Relaxed crystal structures

KTeS3 (P-1), relaxed in r2SCAN:
{"group": "P-1", "cell": {"a": 6.924, "b": 6.379, "c": 8.064, "alpha": 114.44, "beta": 105.85, "gamma": 68.91}, "sites": [["K", "2i", 0.0838, 0.3031, 0.1867], ["Te", "2i", 0.2793, 0.0035, 0.6265], ["S", "2i", 0.0507, 0.851, 0.2638], ["S", "2i", 0.316, 0.3319, 0.5967], ["S", "2i", 0.5108, 0.8647, 1.0463]]}
